Relaxed structures from a DFT study of interstitial O near the interface of amorphous HfO2 on amorphous In3GaZn2O8

They can include metastable forms and reference structures, such as a clean host or a free molecule. Learned potentials proposed many of the starting structures, and made any amorphous part.

A periodic cell (Ga10Hf40In30O161Zn20), relaxed in r2SCAN:
261
Lattice="11 0 0 0 11 0 0 0 26.6804" pbc="T T T"
O 4.356 5.75 0.327
In 1.728 9.259 0.273
O 5.065 0.032 0.539
O 3.479 8.266 0.727
Ga 0.83 4.091 0.758
O 10.507 5.402 0.917
In 9.62 1.841 0.96
Zn 5.059 1.897 1.108
O 0.413 7.785 1.133
O 7.005 5.307 1.425
Zn 6.906 7.397 1.426
O 7.416 9.661 1.476
O 8.854 7.347 1.58
In 9.609 9.395 1.796
O 0.58 2.62 1.926
O 0.694 10.215 1.907
In 1.87 0.959 2.008
O 1.944 5.06 1.987
In 4.861 9.511 1.963
In 3.658 6.512 2.11
Zn 7.213 0.425 2.271
In 8.882 5.266 2.337
O 3.563 2.164 2.43
Ga 0.734 6.459 2.418
O 9.228 0.41 2.482
O 6.427 2.283 2.516
Zn 5.939 4.129 2.472
O 9.138 3.201 2.758
O 5.386 7.613 2.758
O 3.124 10.411 2.936
Zn 3.026 3.807 3.298
O 2.118 7.343 3.303
O 4.599 5.025 3.466
O 5.783 10.714 3.538
O 10.503 5.919 3.67
In 1.53 9.251 3.705
Zn 4.242 0.858 3.834
O 10.257 9.083 3.886
Zn 7.755 2.434 3.972
In 10.99 3.381 3.984
O 7.879 5.615 4.231
O 0.69 1.265 4.252
In 9.939 0.121 4.514
In 5.764 6.582 4.66
In 9.232 7.371 4.669
O 1.85 3.942 4.788
O 8.002 0.69 4.943
O 7.279 8.095 4.865
In 6.636 9.943 5.316
O 3.491 1.345 5.485
O 9.775 3.641 5.63
O 7.037 3.092 5.675
O 3.834 6.909 5.665
O 1.846 9.303 5.757
Ga 8.072 4.647 5.851
In 1.534 1.152 6.222
In 2.606 5.264 6.212
O 4.739 9.706 6.32
O 6.307 5.51 6.358
O 10.656 0.03 6.509
O 9.891 7.935 6.547
Ga 3.352 8.465 6.515
Ga 4.25 0.407 6.895
Zn 5.484 3.582 6.858
In 7.616 1.423 6.958
Zn 0.318 9.16 6.972
O 7.461 10.346 7.198
O 5.557 1.564 7.408
O 8.814 5.31 7.436
O 3.814 4.224 7.491
O 1.002 5.528 7.452
In 10.571 3.971 7.65
O 2.724 0.291 7.891
O 0.847 2.251 7.907
Ga 9.133 7.05 7.93
O 9.072 2.319 8.072
Zn 6.349 6.06 8.165
O 2.841 8.079 8.248
In 10.303 0.564 8.547
O 7.527 7.553 8.741
O 6.327 4.066 8.784
O 0.496 9.75 8.849
Zn 1.466 6.709 8.957
In 7.022 9.674 9.09
Zn 2.128 1.922 9.338
O 10.408 7.011 9.266
Zn 5.412 1.298 9.418
In 4.311 4.44 9.546
In 2.638 9.779 9.507
O 4.972 10.364 9.584
O 7.282 1.17 9.685
In 8.008 3.344 9.733
O 9.051 10.013 9.72
O 10.036 4.233 9.775
O 5.273 6.416 9.808
O 3.98 2.423 9.876
O 2.647 5.623 10.21
Ga 10.511 8.782 10.238
O 10.422 1.19 10.495
O 2.313 0.435 10.729
O 1.339 7.992 10.682
Ga 9.793 5.897 10.757
In 7.01 7.06 10.991
O 7.997 5.246 11.15
In 3.757 7.17 11.085
In 8.523 0.545 11.243
O 1.647 2.941 11.163
O 6.66 9.099 11.184
O 9.165 7.648 11.313
In 10.595 3.027 11.556
O 3.548 9.133 11.563
Ga 5.144 10.121 11.561
O 8.478 2.676 11.74
Zn 0.754 0.372 11.822
In 3.547 1.898 11.925
O 10.814 9.674 12.049
O 4.064 4.049 12.071
In 2.036 4.763 12.083
O 10.873 5.229 12.144
O 5.434 0.891 12.225
O 5.397 6.735 12.513
In 1.364 8.327 12.756
Zn 8.014 4.188 12.878
O 10.787 1.508 13.104
In 9.153 8.782 13.086
O 8.127 10.724 13.082
Ga 4.984 5.08 13.248
O 2.604 6.55 13.163
O 2.587 0.977 13.57
O 5.186 9.857 13.65
O 6.384 4.07 13.823
O 10.727 7.483 13.845
O 1.203 3.889 13.915
Zn 5.88 8.055 13.92
O 7.728 7.675 14.008
Hf 6.31 0.425 14.238
Hf 10.963 5.558 14.324
O 9.193 4.553 14.362
Zn 3.345 10.346 14.355
Zn 9.661 0.727 14.558
O 2.267 8.741 14.611
Hf 1.124 2.005 14.662
O 4.29 5.267 14.976
O 5.154 1.919 15.117
Hf 3.13 6.961 15.321
O 0.383 10.952 15.286
O 8.012 0.444 15.428
O 10.361 2.397 15.635
Zn 8.217 6.736 15.555
O 4.944 7.935 15.596
Hf 5.765 3.897 15.795
O 1.477 5.836 15.794
O 2.393 2.304 16.223
O 9.943 5.944 16.184
O 5.753 10.725 16.163
O 3.007 10.663 16.331
O 7.438 2.817 16.403
Hf 9.211 3.85 16.386
O 6.912 5.46 16.389
Hf 1.165 9.864 16.699
Hf 4.275 1.162 16.856
O 7.622 7.978 17.027
O 2.016 7.878 17.158
Hf 5.747 8.898 17.187
Hf 7.787 0.932 17.345
O 4.546 3.407 17.338
O 10.678 8.264 17.349
O 0.103 4.095 17.54
O 3.377 7.488 17.538
Hf 0.473 6.323 17.572
O 9.537 10.707 17.655
Hf 2.016 3.313 17.89
O 8.672 4.682 18.184
O 5.912 1.298 18.297
O 9.204 2.087 18.289
Hf 7.105 6.034 18.358
Hf 8.997 8.844 18.354
O 7.23 10.092 18.496
O 1.242 10.732 18.507
O 5.526 7.473 18.626
O 4.519 9.943 18.576
O 3.327 1.868 18.685
O 2.121 5.168 18.697
O 0.858 2.194 19.148
Hf 10.451 0.59 19.285
O 5.999 4.774 19.279
Hf 5.207 2.999 19.437
Hf 10.057 3.698 19.427
O 10.7 5.907 19.497
O 8.39 7.204 19.491
Hf 3.764 8.192 19.565
O 1.615 7.786 19.836
O 10.022 9.511 20.014
Hf 5.926 10.777 20.038
Hf 2.487 0.709 20.139
O 6.809 2.393 20.49
Hf 1.564 5.817 20.607
O 4.507 1.067 20.748
O 9.795 1.992 20.741
O 8.687 4.532 20.7
O 3.705 6.504 20.656
O 2.751 9.782 20.823
O 0.624 0.225 21.041
O 5.127 9.101 21.004
O 0.452 4.046 21.066
Hf 9.323 6.358 21.149
O 4.319 3.705 21.16
Hf 0.726 9.101 21.217
O 7.386 10.677 21.363
O 2.292 1.977 21.742
O 0.124 7.014 21.878
Hf 7.505 3.457 21.959
Hf 0.301 2.202 22.104
O 8.046 7.621 22.088
Hf 4.423 5.502 22.264
O 6.441 5.193 22.389
O 2.274 5.658 22.523
Hf 4.152 2.178 22.672
Hf 3.91 9.193 22.674
Hf 8.223 9.535 22.661
O 10.232 9.407 22.815
O 1.975 8.59 22.866
O 8.9 5.388 23.075
O 4.199 0.089 23.16
O 6.202 2.367 23.251
O 8.909 2.631 23.28
O 4.798 7.392 23.297
O 4.035 4.06 23.647
O 0.604 0.696 23.743
O 0.441 3.281 23.842
Hf 7.291 6.588 23.801
Hf 1.359 6.868 23.819
O 7.29 8.651 24.265
O 8.621 10.93 24.255
O 3.214 1.873 24.597
Hf 9.722 4.232 24.561
Hf 7.534 1.715 24.681
Hf 10.515 10.261 24.701
O 6.14 0.201 24.937
O 10.952 5.919 24.921
O 3.768 9.235 24.888
O 5.775 5.804 24.992
O 2.814 6.309 25.051
Hf 4.133 0.164 25.303
Hf 1.169 1.907 25.288
O 0.59 8.514 25.255
O 8.044 3.516 25.5
O 8.432 6.25 25.488
Hf 3.85 4.314 25.615
Hf 4.499 7.386 25.591
Hf 7.292 9.897 26.077
O 10.842 0.576 26.218
O 10.595 3.134 26.213
O 9.294 9.156 26.222
O 2.165 3.521 26.307
Zn 6.751 4.687 26.307
O 5.292 3.15 26.361
Hf 10.047 7.125 26.36
O 2.382 0.325 26.531
O 7.933 0.968 26.645
O 6.05 8.298 26.559

A periodic cell (Ga10Hf40In30O161Zn20), relaxed in r2SCAN:
261
Lattice="11 0 0 0 11 0 0 0 26.6804" pbc="T T T"
O 4.371 5.792 0.328
In 1.732 9.27 0.288
O 5.066 0.043 0.547
O 3.491 8.288 0.73
Ga 0.832 4.095 0.754
O 10.515 5.408 0.929
In 9.628 1.851 0.958
Zn 5.06 1.907 1.101
O 0.424 7.786 1.141
O 7.004 5.32 1.42
Zn 6.914 7.415 1.432
O 7.428 9.663 1.486
O 8.864 7.353 1.603
In 9.628 9.398 1.812
O 0.582 2.629 1.924
O 0.71 10.21 1.935
In 1.871 0.961 2.022
O 1.955 5.061 1.985
In 4.864 9.525 1.975
In 3.668 6.526 2.113
Zn 7.226 0.43 2.267
In 8.882 5.269 2.332
O 3.562 2.173 2.426
Ga 0.743 6.459 2.422
O 9.244 0.415 2.485
O 6.418 2.282 2.524
Zn 5.943 4.132 2.459
O 9.136 3.204 2.755
O 5.392 7.625 2.769
O 3.134 10.417 2.966
Zn 3.027 3.814 3.299
O 2.13 7.338 3.309
O 4.603 5.029 3.461
O 5.799 10.718 3.547
O 10.518 5.901 3.675
In 1.56 9.244 3.749
Zn 4.271 0.883 3.822
O 10.28 9.082 3.905
Zn 7.761 2.418 3.965
In 10.985 3.403 3.978
O 0.699 1.281 4.246
O 7.889 5.614 4.225
In 9.961 0.124 4.521
In 5.768 6.574 4.664
In 9.242 7.365 4.667
O 1.857 3.912 4.804
O 8.02 0.675 4.941
O 7.284 8.081 4.88
In 6.646 9.934 5.322
O 3.511 1.363 5.471
O 9.779 3.638 5.637
O 7.047 3.071 5.665
O 3.854 6.881 5.719
Ga 8.074 4.633 5.836
O 1.87 9.199 5.81
In 1.546 1.25 6.21
In 2.614 5.237 6.228
O 6.304 5.467 6.338
O 4.746 9.693 6.334
O 10.698 0.053 6.516
O 9.89 7.949 6.542
Ga 3.39 8.428 6.588
Zn 5.486 3.552 6.846
Ga 4.252 0.404 6.874
In 7.632 1.413 6.951
Zn 0.309 9.177 6.966
O 7.478 10.338 7.198
O 5.572 1.541 7.402
O 8.798 5.329 7.419
O 0.989 5.541 7.434
O 3.811 4.175 7.495
In 10.545 3.984 7.669
O 2.711 0.317 7.845
O 0.845 2.292 7.905
Ga 9.123 7.071 7.92
O 9.076 2.296 8.082
Zn 6.434 6.003 8.144
O 2.954 8.062 8.381
In 10.321 0.562 8.569
O 7.525 7.557 8.73
O 6.355 4.014 8.772
O 0.513 9.725 8.857
Zn 1.4 6.681 8.96
In 7.034 9.675 9.093
O 10.385 7.006 9.265
Zn 5.427 1.284 9.412
Zn 2.093 1.996 9.356
In 4.346 4.404 9.546
In 2.633 9.885 9.466
O 4.951 10.36 9.57
O 7.289 1.133 9.721
O 5.32 6.362 9.742
O 9.068 10.006 9.718
In 8.021 3.301 9.764
O 10.021 4.217 9.784
O 3.984 2.397 9.862
O 2.663 5.609 10.155
Ga 10.501 8.764 10.251
O 10.435 1.192 10.521
O 2.274 0.475 10.713
In 3.736 7.315 10.681
O 1.321 7.908 10.704
Ga 9.765 5.877 10.756
In 6.976 7.039 11.024
O 1.629 2.966 11.12
O 7.969 5.231 11.147
O 6.617 9.069 11.142
In 8.556 0.526 11.278
O 9.135 7.629 11.316
O 3.511 9.141 11.539
Ga 5.128 10.105 11.559
In 10.609 3.005 11.658
O 8.493 2.659 11.771
Zn 0.757 0.343 11.865
In 3.537 1.906 11.908
O 4.042 4.047 12.024
In 2.025 4.785 12.026
O 10.793 9.645 12.034
O 10.851 5.215 12.13
O 5.399 0.861 12.236
O 5.209 6.784 12.432
In 1.319 8.295 12.765
Zn 8.076 4.203 12.891
In 9.101 8.746 13.102
O 8.056 10.65 13.058
O 10.76 1.423 13.172
Ga 4.961 5.107 13.174
O 2.186 6.402 13.385
O 2.549 0.952 13.493
O 6.398 4.148 13.725
O 5.189 9.808 13.659
O 1.163 3.769 13.84
O 10.657 7.498 13.893
Zn 5.766 7.968 13.936
O 7.633 7.612 13.982
Hf 6.309 0.387 14.236
Hf 0.056 5.557 14.315
Zn 3.364 10.35 14.27
O 9.275 4.52 14.364
O 2.298 8.74 14.576
Zn 9.729 0.634 14.702
Hf 1.163 1.944 14.699
O 4.294 5.256 14.915
O 5.215 1.935 15.079
Hf 3.019 6.88 15.302
O 8.007 0.4 15.416
O 0.387 10.81 15.377
Zn 8.292 6.723 15.515
O 10.438 2.355 15.715
Hf 5.827 3.926 15.702
O 4.83 7.869 15.656
O 1.489 5.619 15.874
O 2.983 10.904 16.137
O 2.468 2.467 16.196
O 9.999 5.968 16.177
O 5.725 10.74 16.205
O 7.511 2.832 16.302
O 6.931 5.486 16.35
Hf 9.28 3.86 16.386
Hf 1.418 9.716 16.666
Hf 4.264 1.3 16.851
O 2.199 7.725 17.037
O 7.641 7.965 17.009
Hf 5.796 8.858 17.1
Hf 7.75 0.985 17.313
O 4.713 3.486 17.306
O 10.681 8.294 17.446
O 0.058 4.149 17.614
Hf 0.564 6.425 17.584
O 9.358 10.716 17.737
Hf 1.95 3.421 17.851
O 3.895 9.489 18.039
O 8.623 4.679 18.182
O 5.978 1.432 18.3
O 9.197 2.118 18.263
Hf 7.097 6.019 18.328
Hf 8.985 8.832 18.385
O 1.245 10.695 18.448
O 5.344 7.428 18.482
O 7.029 10.044 18.548
O 4.106 10.813 18.593
O 3.331 2.159 18.742
O 2.157 5.234 18.713
O 0.852 2.172 19.066
Hf 10.468 0.596 19.223
Hf 5.195 3.084 19.425
Hf 10.024 3.701 19.434
O 6.045 4.833 19.406
O 10.685 5.935 19.516
O 8.316 7.192 19.496
Hf 3.76 8.124 19.642
O 1.625 7.77 19.838
Hf 2.508 0.718 20.005
O 10.001 9.492 20.041
Hf 6.031 0.018 20.105
O 6.772 2.286 20.51
Hf 1.534 5.799 20.637
O 9.812 1.964 20.712
O 8.683 4.516 20.741
O 3.705 6.449 20.686
O 4.474 1.138 20.759
O 5.096 9.197 20.834
O 2.742 9.78 20.816
O 0.65 0.225 20.978
O 0.466 4.022 21.034
Hf 9.309 6.367 21.141
O 4.384 3.737 21.217
Hf 0.736 9.117 21.204
O 7.388 10.756 21.472
O 2.291 1.98 21.699
O 0.118 7.017 21.893
Hf 7.444 3.44 21.951
Hf 0.325 2.168 22.069
O 8.036 7.646 22.081
Hf 4.428 5.508 22.332
O 6.454 5.201 22.428
O 2.261 5.66 22.547
Hf 3.91 9.235 22.631
Hf 4.114 2.185 22.66
Hf 8.26 9.542 22.681
O 10.26 9.418 22.83
O 1.99 8.603 22.861
O 4.239 0.099 23.148
O 8.933 5.449 23.092
O 4.831 7.459 23.25
O 6.175 2.373 23.272
O 8.856 2.659 23.258
O 0.61 0.692 23.734
O 4.009 4.059 23.682
O 0.418 3.263 23.816
Hf 7.312 6.607 23.804
Hf 1.35 6.892 23.821
O 7.341 8.664 24.284
O 8.64 10.945 24.279
Hf 9.723 4.235 24.541
O 3.189 1.845 24.584
Hf 7.526 1.726 24.68
Hf 10.532 10.268 24.717
O 10.959 5.921 24.935
O 3.756 9.254 24.87
O 6.149 0.201 24.95
O 5.761 5.838 24.971
O 2.832 6.341 25.039
Hf 4.138 0.167 25.304
Hf 1.171 1.918 25.275
O 0.6 8.518 25.265
O 8.049 3.525 25.5
O 8.423 6.258 25.515
Hf 3.851 4.354 25.64
Hf 4.504 7.428 25.586
Hf 7.314 9.911 26.088
O 10.857 0.589 26.224
O 10.599 3.149 26.206
O 9.315 9.165 26.245
O 2.167 3.534 26.295
Zn 6.766 4.723 26.288
O 5.29 3.181 26.375
Hf 10.054 7.125 26.37
O 2.39 0.326 26.545
O 6.062 8.316 26.556
O 7.935 0.982 26.658

A periodic cell (Ga10Hf40In30O161Zn20, charge +1, net moment 1 μB), relaxed in r2SCAN:
261
Lattice="11 0 0 0 11 0 0 0 26.6804" pbc="T T T"
O 4.37 5.749 0.328
In 1.75 9.269 0.295
O 5.096 0.027 0.548
O 3.495 8.265 0.737
Ga 0.84 4.096 0.766
O 10.522 5.406 0.921
In 9.634 1.842 0.961
Zn 5.066 1.898 1.103
O 0.437 7.782 1.15
O 7.005 5.306 1.428
Zn 6.925 7.4 1.437
O 7.442 9.654 1.493
O 8.874 7.347 1.61
In 9.637 9.396 1.809
O 0.587 2.627 1.93
O 0.72 10.204 1.938
In 1.87 0.958 2.037
O 1.954 5.051 2.008
In 4.871 9.506 1.972
In 3.668 6.504 2.107
Zn 7.226 0.414 2.272
In 8.89 5.258 2.317
O 3.569 2.16 2.427
Ga 0.749 6.457 2.433
O 9.248 0.411 2.488
O 6.42 2.267 2.522
Zn 5.949 4.121 2.479
O 9.139 3.195 2.751
O 5.395 7.606 2.768
O 3.142 10.404 2.962
Zn 3.024 3.796 3.303
O 2.141 7.324 3.325
O 4.596 5.013 3.468
O 5.802 10.696 3.553
O 10.524 5.88 3.677
Zn 4.279 0.868 3.816
In 1.572 9.233 3.75
Zn 7.774 2.389 3.946
O 10.289 9.071 3.902
In 10.979 3.402 3.971
O 0.703 1.275 4.242
O 7.891 5.604 4.208
In 9.97 0.113 4.515
In 5.759 6.562 4.649
In 9.237 7.355 4.644
O 1.852 3.87 4.818
O 8.024 0.649 4.933
O 7.278 8.055 4.91
In 6.647 9.914 5.327
O 3.511 1.352 5.464
O 7.04 3.044 5.636
O 9.769 3.621 5.637
O 3.856 6.863 5.738
Ga 8.064 4.612 5.806
O 1.875 9.184 5.817
In 1.544 1.292 6.205
In 2.599 5.227 6.209
O 6.279 5.417 6.296
O 4.747 9.682 6.35
O 10.703 0.063 6.513
O 9.881 7.952 6.521
Ga 3.394 8.414 6.589
Zn 5.462 3.519 6.788
Ga 4.241 0.393 6.865
In 7.622 1.402 6.923
Zn 0.297 9.183 6.94
O 7.477 10.332 7.207
O 5.564 1.524 7.404
O 8.758 5.33 7.401
O 0.973 5.526 7.419
O 3.783 4.115 7.452
In 10.518 3.976 7.661
O 2.706 0.34 7.855
O 0.826 2.29 7.92
Ga 9.098 7.075 7.883
O 9.044 2.28 8.084
Zn 6.449 5.97 8.08
O 2.963 8.062 8.395
In 10.3 0.561 8.557
O 6.346 3.982 8.743
O 7.498 7.567 8.708
O 0.485 9.722 8.843
Zn 1.361 6.65 8.945
In 7.016 9.706 9.11
O 10.345 6.985 9.235
Zn 5.405 1.295 9.403
Zn 2.089 1.992 9.365
In 2.59 9.895 9.442
In 4.338 4.385 9.475
O 5.306 6.337 9.647
O 4.938 10.357 9.583
O 9.041 9.992 9.739
O 7.259 1.093 9.755
In 7.994 3.272 9.762
O 9.993 4.197 9.77
O 3.975 2.404 9.904
O 2.667 5.575 10.121
Ga 10.476 8.741 10.218
O 10.405 1.186 10.514
In 3.731 7.316 10.552
O 1.286 7.861 10.645
O 2.285 0.462 10.739
Ga 9.735 5.858 10.728
In 6.976 7.008 10.885
O 1.6 2.938 11.13
O 7.94 5.202 11.134
O 6.548 9.021 11.208
In 8.544 0.514 11.305
O 9.111 7.612 11.288
O 3.468 9.094 11.514
Ga 5.057 10.118 11.539
In 10.572 3 11.647
Zn 0.735 0.346 11.839
O 8.457 2.649 11.786
In 3.522 1.913 11.953
In 2.004 4.774 11.982
O 10.807 9.63 11.99
O 3.997 4.03 12.125
O 10.815 5.2 12.103
O 5.379 0.846 12.261
O 5.21 6.742 12.338
In 1.371 8.3 12.682
Zn 8.006 4.194 12.898
In 9.163 8.734 13.075
O 8.059 10.627 13.098
O 10.738 1.401 13.157
Ga 4.936 5.137 13.208
O 2.149 6.375 13.333
Zn 5.964 8.093 13.513
O 2.564 0.957 13.565
O 5.139 9.802 13.671
O 1.124 3.787 13.827
O 6.358 4.182 13.812
O 10.708 7.507 13.856
O 7.724 7.604 13.974
Hf 6.304 0.39 14.244
Hf 10.985 5.556 14.259
O 9.229 4.513 14.358
Zn 3.317 10.348 14.358
O 2.294 8.719 14.512
Zn 9.716 0.625 14.707
Hf 1.114 1.974 14.679
O 4.311 5.417 14.967
O 5.218 1.949 15.116
Hf 2.859 6.831 15.24
O 0.409 10.841 15.375
O 7.994 0.502 15.45
O 5.627 7.86 15.541
Zn 8.253 6.791 15.59
O 10.391 2.359 15.704
Hf 5.801 3.964 15.786
O 1.427 5.612 15.832
O 4.413 8.125 16.056
O 5.724 10.713 16.144
O 2.427 2.351 16.197
O 9.983 5.987 16.157
O 3.039 10.702 16.318
O 7.476 2.915 16.407
Hf 9.293 3.894 16.395
O 6.881 5.554 16.409
Hf 1.295 9.722 16.741
Hf 4.276 1.218 16.828
O 2.158 7.75 17.034
O 7.722 8.005 17.128
O 4.563 3.483 17.315
Hf 7.812 1.052 17.366
Hf 5.935 9.069 17.353
O 10.705 8.302 17.451
O 0.118 4.136 17.587
Hf 0.555 6.401 17.582
O 9.474 10.762 17.726
Hf 2.034 3.37 17.863
O 8.681 4.757 18.173
O 5.925 1.351 18.265
O 9.236 2.171 18.287
Hf 7.131 6.069 18.381
Hf 9.065 8.875 18.445
O 5.37 7.492 18.506
O 1.271 10.699 18.523
O 4.528 10.015 18.626
O 7.231 10.138 18.59
O 3.351 1.928 18.669
O 2.179 5.218 18.703
O 0.9 2.212 19.127
Hf 10.491 0.643 19.275
O 6.026 4.811 19.314
Hf 5.204 3.049 19.426
Hf 10.083 3.761 19.442
O 10.729 5.969 19.502
O 8.363 7.243 19.56
Hf 3.789 8.283 19.619
O 1.662 7.845 19.84
Hf 2.493 0.756 20.125
O 10.04 9.559 20.088
Hf 5.949 10.893 20.116
O 6.799 2.347 20.471
Hf 1.593 5.865 20.614
O 9.816 2.035 20.731
O 8.687 4.562 20.7
O 3.746 6.575 20.676
O 4.488 1.127 20.758
O 2.767 9.845 20.871
O 0.639 0.276 21.044
O 5.132 9.139 21.008
O 0.472 4.088 21.06
O 4.346 3.745 21.161
Hf 9.346 6.382 21.181
Hf 0.757 9.15 21.25
O 7.365 10.719 21.457
O 2.298 2.025 21.743
Hf 7.511 3.448 21.939
O 0.159 7.05 21.883
Hf 0.313 2.232 22.115
O 8.071 7.642 22.121
Hf 4.457 5.537 22.274
O 6.474 5.196 22.403
O 2.304 5.689 22.521
Hf 4.15 2.215 22.684
Hf 3.927 9.222 22.713
Hf 8.255 9.55 22.7
O 10.266 9.426 22.846
O 2.001 8.616 22.894
O 8.94 5.419 23.084
O 4.213 0.124 23.172
O 6.212 2.38 23.241
O 8.912 2.654 23.268
O 4.837 7.421 23.309
O 4.051 4.09 23.647
O 0.616 0.72 23.755
O 0.454 3.304 23.849
Hf 7.32 6.597 23.821
Hf 1.379 6.885 23.83
O 7.328 8.662 24.297
O 8.65 10.948 24.283
O 3.229 1.905 24.611
Hf 9.735 4.251 24.572
Hf 7.544 1.726 24.682
Hf 10.543 10.276 24.73
O 6.16 0.211 24.943
O 10.976 5.934 24.933
O 3.801 9.257 24.902
O 5.795 5.816 24.999
O 2.838 6.325 25.051
Hf 4.154 0.19 25.317
Hf 1.185 1.925 25.301
O 0.615 8.524 25.276
O 8.056 3.522 25.502
O 8.458 6.245 25.505
Hf 3.862 4.319 25.617
Hf 4.523 7.395 25.601
Hf 7.309 9.91 26.097
O 10.873 0.585 26.245
O 10.605 3.14 26.217
O 9.318 9.165 26.244
O 2.174 3.542 26.312
Zn 6.758 4.685 26.31
O 5.304 3.145 26.353
Hf 10.073 7.134 26.372
O 2.406 0.335 26.545
O 6.067 8.304 26.576
O 7.944 0.978 26.656
